Relaxed structures: amorphous C94Si6 at 3.318 g/cm³

A learned potential made each cell by melting and quenching, and DFT then relaxed it at 0 K.

A cell of the glass, at a fixed density (C94Si6), relaxed in r2SCAN+rVV10:
100
Lattice="8.6596 0 0 0 8.6596 0 0 0 8.6596" pbc="T T T"
C 5.626 8.133 0.029
C 4.457 2.66 0.104
C 0.547 1.539 0.176
C 6.376 0.759 0.317
C 1.672 3.887 0.339
C 1.881 2.292 0.424
Si 1.377 7.033 0.532
C 3.989 4.121 0.798
C 5.574 1.941 0.947
C 5.214 4.939 0.964
C 3.245 8.627 1.144
C 0.113 0.756 1.229
C 6.776 2.975 1.159
C 7.442 0.234 1.27
C 5.369 7.634 1.45
C 0.192 6.228 1.585
C 7.398 6.344 1.573
C 1.704 4.216 1.842
C 4.813 6.269 1.75
C 2.078 8.086 1.756
C 2.117 1.926 1.939
C 6.097 4.135 1.88
C 6.859 7.709 1.962
C 0.553 5.085 2.102
C 4.395 8.603 2.084
C 1.267 0.609 2.214
C 3.199 4.453 2.171
C 4.858 1.396 2.253
Si 8.076 2.634 2.439
C 3.52 5.933 2.434
C 1.264 2.974 2.475
C 6.934 5.172 2.628
C 3.529 2.08 2.741
C 2.62 7.164 2.826
C 8.169 4.479 2.978
C 3.815 3.511 3.255
C 5.348 3.751 3.292
C 4.757 6.098 3.308
C 5.753 1.445 3.45
C 7.023 7.988 3.417
C 3.668 8.154 3.378
C 0.939 0.539 3.698
C 5.767 5.12 3.779
C 0.01 1.792 4.002
C 1.007 3.041 3.973
C 6.436 0.365 4.077
C 5.923 2.614 4.082
C 1.75 6.828 4.068
C 0.575 7.771 4.136
Si 2.814 1.07 4.217
C 0.413 4.444 4.164
C 1.459 5.38 4.246
C 4.323 7.168 4.291
C 7.955 7.25 4.255
C 3.271 3.705 4.758
C 2.098 2.758 4.853
C 2.643 5.096 5.026
C 3.046 6.659 5.02
C 7.96 1.793 5.255
C 6.139 5.263 5.262
Si 5.503 8.122 5.33
C 6.625 2.545 5.437
C 7.368 6.358 5.368
C 6.761 3.971 6.012
Si 8.302 4.898 6.006
C 3.35 0.973 6.07
C 1.553 2.652 6.268
C 0.327 1.691 6.42
C 2.786 7.251 6.391
C 6.698 7.314 6.38
C 2.348 0.004 6.492
C 0.976 0.317 6.547
C 4.755 0.576 6.508
C 3.913 3.291 6.463
C 2.164 4.96 6.467
C 5.837 1.693 6.724
C 1.066 3.985 6.725
C 2.941 2.204 6.817
Si 4.949 5.703 6.826
C 0.163 8.004 7.023
C 3.47 4.53 7.06
C 1.927 6.278 7.092
C 7.461 8.319 7.218
C 5.181 2.891 7.387
C 3.882 7.057 7.426
C 6.396 3.845 7.533
C 0.602 6.748 7.516
C 6.983 1.051 7.614
C 8.209 1.927 7.779
C 8.371 5.592 7.845
C 4.458 8.404 7.813
C 6.681 7.313 7.941
C 0.373 4.222 8.153
C 3.115 1.888 8.302
C 7.635 3.264 8.315
C 5.967 5.129 8.287
C 2.803 6.197 8.382
C 3.313 0.415 8.48
C 3.022 4.666 8.487
C 7.139 6.053 8.605

A cell of the glass, at a fixed density (C94Si6), relaxed in r2SCAN+rVV10:
100
Lattice="8.6596 0 0 0 8.6596 0 0 0 8.6596" pbc="T T T"
C 8.072 2.559 0.023
C 5.008 4.829 0.115
C 2.877 3.39 0.411
C 0.793 6.747 0.384
C 6.082 4.084 0.582
C 3.661 2.156 0.727
C 3.33 7.343 0.685
C 0.886 8.166 0.826
C 2.494 1.199 0.896
C 2.971 5.762 0.891
C 0.805 4.229 1.076
C 4.924 7.24 1.079
C 1.501 5.684 1.218
C 5.781 1.111 1.359
C 2.416 8.423 1.371
C 7.965 2.391 1.581
C 6.983 4.663 1.617
C 1.868 3.468 1.695
C 5.752 8.28 1.836
C 4.517 1.854 1.887
C 1.696 1.981 1.885
C 8.242 3.886 1.943
C 0.132 0.005 1.979
C 0.305 1.498 2.158
C 6.685 1.946 2.232
Si 4.305 5.643 2.167
C 7.468 8.045 2.389
Si 5.558 3.577 2.572
C 7.888 6.666 2.662
C 1.703 5.817 2.752
C 2.329 8.617 2.907
C 1.716 4.271 3.083
C 6.866 5.816 3.121
C 0.946 8.111 3.206
C 5.049 8.111 3.193
C 2.05 1.48 3.254
C 4.295 1.787 3.296
C 0.6 6.655 3.335
C -0.001 3.981 3.415
C 3.05 6.381 3.409
C 3.449 7.889 3.573
C 6.676 1.29 3.672
C 0.592 1.579 3.682
C 7.495 0.017 3.889
C 5.255 0.797 3.897
C 5.837 6.851 3.893
C 3.008 2.254 4.035
C 2.726 3.723 3.986
C 7.411 4.757 4.049
C 0.3 0.265 4.298
C 8.591 2.741 4.313
C 6.294 3.684 4.272
C 7.043 2.384 4.619
C 6.925 7.585 4.7
C 2.932 5.904 4.836
C 0.551 6.436 4.813
C 3.28 4.488 4.924
C 3.559 8.254 5.117
C 4.938 0.36 5.328
C 5.234 6.551 5.287
C 7.523 5.211 5.46
C 1.59 5.928 5.468
C 7.929 6.664 5.482
C 2.788 1.964 5.593
C 3.827 6.831 5.618
C 0.336 3.003 5.72
C 0.933 0.318 5.797
Si 5.755 4.715 5.828
C 5.929 7.91 5.751
C 2.544 0.471 5.863
C 5.127 1.732 5.949
C 6.551 2.057 6.141
C 4.017 2.581 6.185
C 3.946 4.133 6.158
C 8.117 4.083 6.35
C 0.433 1.675 6.423
C 1.631 2.625 6.377
C 6.746 3.384 6.861
C 1.614 5.552 6.93
C 7.961 7.321 6.862
C 0.622 8.022 7.016
C 3.834 6.556 7.087
C 6.643 8.095 7.06
C 3.185 5.109 7.195
C 2.949 0.334 7.359
C 6.92 0.898 7.381
C 0.259 4.695 7.437
C 1.532 6.925 7.655
C 8.32 1.358 7.752
Si 4.327 1.475 7.83
C 1.814 2.769 7.934
C 2.947 7.518 7.859
Si 5.556 6.623 8.117
C 0.672 0.348 8.205
C 1.933 1.203 8.216
Si 7.892 6.083 8.245
C 6.665 3 8.337
C 0.553 3.581 8.413
C 6.018 1.523 8.466
C 3.517 4.69 8.587

A cell of the glass, at a fixed density (C94Si6), relaxed in r2SCAN+rVV10:
100
Lattice="8.6596 0 0 0 8.6596 0 0 0 8.6596" pbc="T T T"
C 4.564 1.544 0.106
C 5.384 5.926 0.121
C 2.163 0.871 0.256
C 3.612 0.386 0.436
C 3.521 4.012 0.446
C 7.348 1.998 0.542
C 6.699 3.202 0.628
C 1.057 3.494 0.669
C 4.321 2.779 1.056
C 0.431 5.789 1.142
Si 7.523 8.098 1.224
C 2.746 6.465 1.325
C 0.697 8.153 1.386
C 2.818 4.93 1.547
C 7.577 5.502 1.467
C 7.158 1.1 1.559
C 5.592 3.475 1.599
C 1.285 4.626 1.629
C 5.26 6.177 1.678
C 1.188 6.861 1.845
C 3.944 8.566 1.766
Si 1.637 2.054 1.882
C 6.707 6.656 1.977
C 3.963 7.104 2.075
C 3.52 2.251 2.253
C 5.062 4.807 2.323
C 1.112 0.427 2.427
C 4.039 0.924 2.69
C 7.421 4.483 2.666
C 3.636 4.64 2.812
Si 6.163 1.088 2.933
C 6.082 4.025 3.024
C 1.088 4.512 3.207
C 7.044 7.128 3.297
C 3.405 3.274 3.385
C 0.919 6.927 3.37
C 8.344 4.361 3.634
C 3.741 6.995 3.585
C 1.823 3.249 3.655
C 1.382 8.391 3.716
C 6.203 8.15 3.825
C 3.215 5.605 3.904
C 1.629 5.773 3.968
C 8.195 7.03 3.971
C 3.917 0.442 4.067
C 4.826 7.87 4.24
C 2.806 8.041 4.214
C 6.748 2.031 4.351
C 5.966 3.326 4.381
C 4.41 2.941 4.656
C 0.745 0.607 4.936
C 8.195 1.689 4.964
C 3.976 1.511 5.082
C 1.563 3.253 5.163
C 8.064 4.149 5.18
C 3.397 5.041 5.318
C 6.67 8.404 5.277
C 7.892 7.513 5.432
Si 2.228 1.628 5.504
C 6.597 4.147 5.546
C 1.247 5.771 5.46
C 6.882 1.224 5.589
C 0.126 2.907 5.638
C 2.845 7.594 5.732
C 5.329 7.839 5.686
C 4.224 3.918 5.769
C 2.089 4.551 5.806
C 6.276 5.623 5.834
C 8.651 5.273 6.022
C 5.189 6.431 5.971
C 3.696 6.241 6.137
C 0.366 8.273 6.054
C 7.57 6.269 6.256
C 1.506 7.24 6.298
Si 4.044 0.199 6.526
C 6.292 3.416 6.924
C 6.55 1.842 6.965
C 4.844 3.911 6.994
C 0.208 2.604 7.203
C 2.087 4.668 7.3
C 0.618 4.955 7.444
C 3.231 5.697 7.529
C 8.505 0.192 7.593
Si 1.98 2.021 7.611
C 5.504 1.083 7.782
C 7.891 1.617 7.763
C 7.663 6.506 7.805
C 1.471 7.18 7.896
C 0.004 3.786 8.09
C 4.36 4.874 8.119
C 7.429 7.939 8.085
C 6.027 8.33 8.063
C 7.097 4.043 8.174
C 3.799 7.899 8.189
C 2.335 3.597 8.332
C 0.419 6.153 8.269
C 5.137 7.353 8.308
C 2.804 6.807 8.439
C 6.865 5.467 8.64
C 1.08 8.497 8.584

A cell of the glass, at a fixed density (C94Si6), relaxed in r2SCAN+rVV10:
100
Lattice="8.6596 0 0 0 8.6596 0 0 0 8.6596" pbc="T T T"
C 8.492 4.203 0.19
C 1.813 0.221 0.418
C 8.262 5.687 0.453
C 2.803 6.414 0.643
C 3.336 0.134 0.675
Si 2.899 3.424 0.658
C 1.394 7.383 0.711
C 5.503 0.96 1.221
C 5.228 7.162 1.231
C 8.259 1.044 1.263
C 3.706 7.413 1.33
C 3.064 5.12 1.402
C 7.54 8.298 1.439
C 1.115 1.051 1.505
C 1.384 2.567 1.499
C 0.044 3.458 1.554
C 4.062 0.972 1.727
C 6.086 2.279 1.799
C 8.208 5.868 1.777
C 6.087 8.355 1.76
C 7.644 2.304 1.922
C 3.747 2.403 1.936
C 0.984 7.534 2.17
C 5.031 2.923 2.438
C 8.204 7.243 2.354
C 0.225 4.776 2.49
C 2.358 2.788 2.617
C 1.19 0.249 2.768
C 3.745 5.107 2.765
C 3.467 7.533 2.851
Si 2.044 4.535 2.991
C 4.278 0.145 3.111
C 5.556 6.312 3.202
C 2.006 7.634 3.229
C 5.821 8.558 3.177
C 4.79 4.11 3.299
C 7.765 1.956 3.368
C 5.975 4.972 3.351
C 4.104 6.331 3.517
C 0.284 0.906 3.816
C 7.109 4.49 3.833
C 7.769 7.396 3.846
C 6.68 0.937 3.854
C 8.45 5.011 3.912
C 6.25 7.344 3.951
Si 2.629 1.978 4.147
C 7.375 3.117 4.264
C 3.927 0.823 4.351
C 7.858 0.128 4.453
C 0.058 6.474 4.575
C 1.556 7.112 4.617
Si 5.412 1.965 4.796
C 1.267 1.158 4.891
C 4.544 3.697 4.883
C 2.206 4.501 4.919
Si 0.574 3.837 5.085
C 3.145 3.32 5.242
C 3.913 6.17 5.154
C 2.408 5.95 5.396
C 5.93 7.432 5.53
C 1.76 8.46 5.487
C 3.485 0.024 5.587
C 7.186 2.9 5.615
C 4.701 4.955 5.824
C 0.749 2.152 5.874
C 4.399 7.387 5.894
C 7.872 0.32 5.96
C 8.29 6.227 6.047
C 6.78 6.323 6.034
C 7.948 1.822 6.274
C 5.459 1.169 6.404
C 8.477 4.776 6.39
C 6.127 5.165 6.425
C 6.435 8.546 6.407
C 7.196 4.079 6.588
C 3.904 0.985 6.7
C 3.119 2.469 6.688
C 0.787 8.421 6.65
C 1.948 6.061 6.92
C 0.643 6.95 7.049
C 1.612 2.264 7.081
C 4.093 4.944 7.349
Si 1.147 4.243 7.545
C 4.224 7.314 7.484
C 5.897 1.752 7.667
C 7.44 1.992 7.712
C 3.812 3.429 7.676
C 1.093 0.825 7.811
C 3.176 6.222 7.77
C 6.408 8.037 7.923
C 4.098 0.14 8.011
C 5.166 2.998 8.045
C 5.489 5.299 7.955
C 7.356 3.544 8.051
C 8.292 0.951 8.427
C 5.479 6.823 8.35
C 5.519 0.577 8.454
C 5.986 3.986 8.454
C 0.135 6.966 8.459
C 7.748 8.109 8.594

A cell of the glass, at a fixed density (C94Si6), relaxed in r2SCAN+rVV10:
100
Lattice="8.6596 0 0 0 8.6596 0 0 0 8.6596" pbc="T T T"
C 3.605 7.327 0.017
C 7.502 5.541 0.376
C 6.132 7.643 0.4
Si 4.031 0.535 0.534
C 0.302 5.134 0.53
C 5.137 5.433 0.538
C 2.073 7.21 0.474
Si 4.697 2.673 0.638
C 7.533 7.046 0.715
C 5.958 0.45 0.822
Si 1.869 3.021 0.836
C 6.565 3.339 0.871
C 3.833 4.832 0.876
C 4.846 6.887 0.869
C 6.447 4.849 1.188
Si 0.943 0.892 1.309
C 0.636 5.061 2.033
C 3.102 5.178 1.959
C 1.914 7.153 2.022
C 7.96 7.276 2.115
C 6.65 0.782 2.159
C 1.967 4.304 2.244
C 3.589 0.057 2.254
C 8.033 0.192 2.332
C 4.331 7.27 2.282
C 0.637 6.523 2.547
C 2.045 8.576 2.458
C 4.527 2.433 2.566
Si 6.435 2.608 2.582
C 6.822 5.105 2.651
C 3.134 6.473 2.719
C 8.207 4.519 2.794
C 6.901 6.636 3.031
C 4.35 1.015 3.142
C 5.758 0.273 3.249
C 5.515 7.412 3.192
C 3.948 3.484 3.441
C 2.465 3.679 3.602
C 6.211 4.153 3.697
C 8.43 0.397 3.808
C 1.63 2.469 3.779
C 1.291 0.078 3.891
C 0.269 2.76 4.039
C 2.105 1.231 4.097
C 4.82 4.301 4.069
C 0.543 6.43 4.122
C 8.49 4.161 4.224
C 8.021 1.763 4.298
C 7.674 6.731 4.344
C 3.495 0.929 4.413
C 2.896 6.911 4.411
C 6.189 0.03 4.711
C 1.496 7.468 4.688
C 5.204 7.552 4.681
C 7.638 8.17 4.772
C 7.127 4.339 4.866
C 2.253 4.473 4.872
C 0.829 5.068 4.872
C 3.786 8.084 4.88
C 4.566 5.181 5.241
C 3.143 5.643 5.25
C 6.982 5.828 5.327
C 5.512 6.326 5.502
C 7.321 1.887 5.629
C 3.599 1.897 5.721
C 6.027 1.061 5.75
C 4.972 2.121 5.808
C 6.915 3.311 6.022
C 2.66 3.274 6.104
C 1.145 7.717 6.182
C 8.287 8.291 6.161
C 5.498 3.214 6.331
C 0.484 5.299 6.352
C 1.363 2.799 6.593
C 7.741 5.952 6.591
Si 3.607 0.053 6.69
C 8.268 1.159 6.683
C 1.038 1.494 6.731
C 4.76 4.397 6.663
C 2.87 5.828 6.747
C 1.43 6.257 6.953
C 5.264 6.604 6.978
C 1.749 0.184 7.075
C 5.72 0.357 7.098
C 0.432 3.917 7.051
C 3.341 4.245 7.138
C 7.692 7.368 7.122
C 7.596 3.771 7.233
C 3.804 6.908 7.275
C 6.194 7.64 7.494
C 7.071 5.135 7.631
C 5.547 5.303 7.645
C 7.625 1.582 8.003
C 6.384 1.052 8.202
C 1.025 6.321 8.428
C 8.593 7.428 8.37
C 7.704 2.988 8.537
C 1.185 8.419 8.511
C 0.448 3.767 8.608
C 3.371 3.768 8.6

A cell of the glass, at a fixed density (C94Si6), relaxed in r2SCAN+rVV10:
100
Lattice="8.6596 0 0 0 8.6596 0 0 0 8.6596" pbc="T T T"
C 2.632 1.205 0.167
C 2.504 3.455 0.395
C 3.621 5.417 0.366
C 5.168 2.257 0.501
C 3.12 6.832 0.524
C 6.175 4.661 0.63
C 0.432 5.111 0.669
C 0.01 7.492 0.692
C 6.145 1.169 0.85
C 4.44 7.437 0.896
C 3.794 1.474 0.968
C 0.867 6.373 1.091
C 7.493 1.711 1.261
C 5.664 3.468 1.415
C 4.28 0.104 1.578
C 3.235 2.979 1.607
Si 6.738 6.308 1.601
C 3.884 5.194 1.845
C 2.136 6.783 1.772
Si 8.656 3.848 1.945
Si 8.209 0.137 2.018
C 4.874 6.441 1.997
C 5.595 0.546 2.093
C 7.023 2.931 2.148
C 4.372 3.817 2.162
C 6.563 8.197 2.547
C 2.192 7.943 2.635
C 1.017 2.526 2.709
C 2.335 2.771 2.718
C 2.737 5.718 2.844
C 3.571 8.328 2.869
C 7.994 6.277 3.109
C 4.981 1.323 3.246
C 0.175 5.004 3.309
C 4.569 7.155 3.281
C 1.064 8.537 3.275
C 3.842 0.814 3.681
C 6.851 2.672 3.67
C 4.395 3.567 3.681
C 1.603 5.282 3.759
C 5.979 7.525 3.771
C 3.815 6.091 3.891
C 5.4 2.451 3.988
C 3.003 3 4.023
C 6.812 6.263 3.978
C 0.087 7.472 3.953
C 0.606 2.111 4.127
C 4.723 4.883 4.334
C 1.492 0.915 4.415
C 7.855 1.676 4.496
C 6.19 5.059 4.465
C 2.956 1.5 4.614
C 7.025 3.857 4.583
C 8.419 4.367 4.587
C 2.115 4.084 4.695
C 0.911 6.525 4.82
C 7.783 8.558 4.908
C 0.83 3.38 4.977
C 6.309 8.193 5.114
C 3.841 5.678 5.262
C 7.043 5.99 5.433
C 5.391 2.205 5.475
C 8.502 5.517 5.571
C 1.277 0.193 5.729
C 5.467 0.614 5.678
C 1.77 7.375 5.655
C 6.578 3.126 5.871
C 2.821 4.743 5.87
C 7.759 2.275 5.98
C 6.193 6.961 6.136
C 8.482 0.05 6.235
C 3.332 1.333 6.197
C 4.752 6.273 6.262
C 4.353 0.168 6.405
C 0.454 3.203 6.397
C 4.239 2.553 6.59
C 1.96 0.986 6.761
C 3.728 4.009 6.844
C 0.399 4.81 6.842
C 7.714 1.165 6.922
C 1.88 5.24 7
C 1.838 6.74 7.008
C 6.132 3.774 7.137
C 4.99 4.885 7.082
C 4.178 7.429 7.124
C 1.217 2.257 7.292
C 6.453 7.396 7.644
Si 6.145 0.659 7.681
C 5.31 2.467 7.677
Si 0.44 7.729 7.656
C 2.836 7.454 7.836
C 2.21 0.155 8.005
C 2.826 4.516 8.124
C 8.21 5.192 8.104
C 7.138 4.121 8.211
Si 8.163 2.317 8.318
C 5.155 7.04 8.277
C 7.597 6.682 8.399
C 1.976 2.389 8.465
C 5.033 5.465 8.451
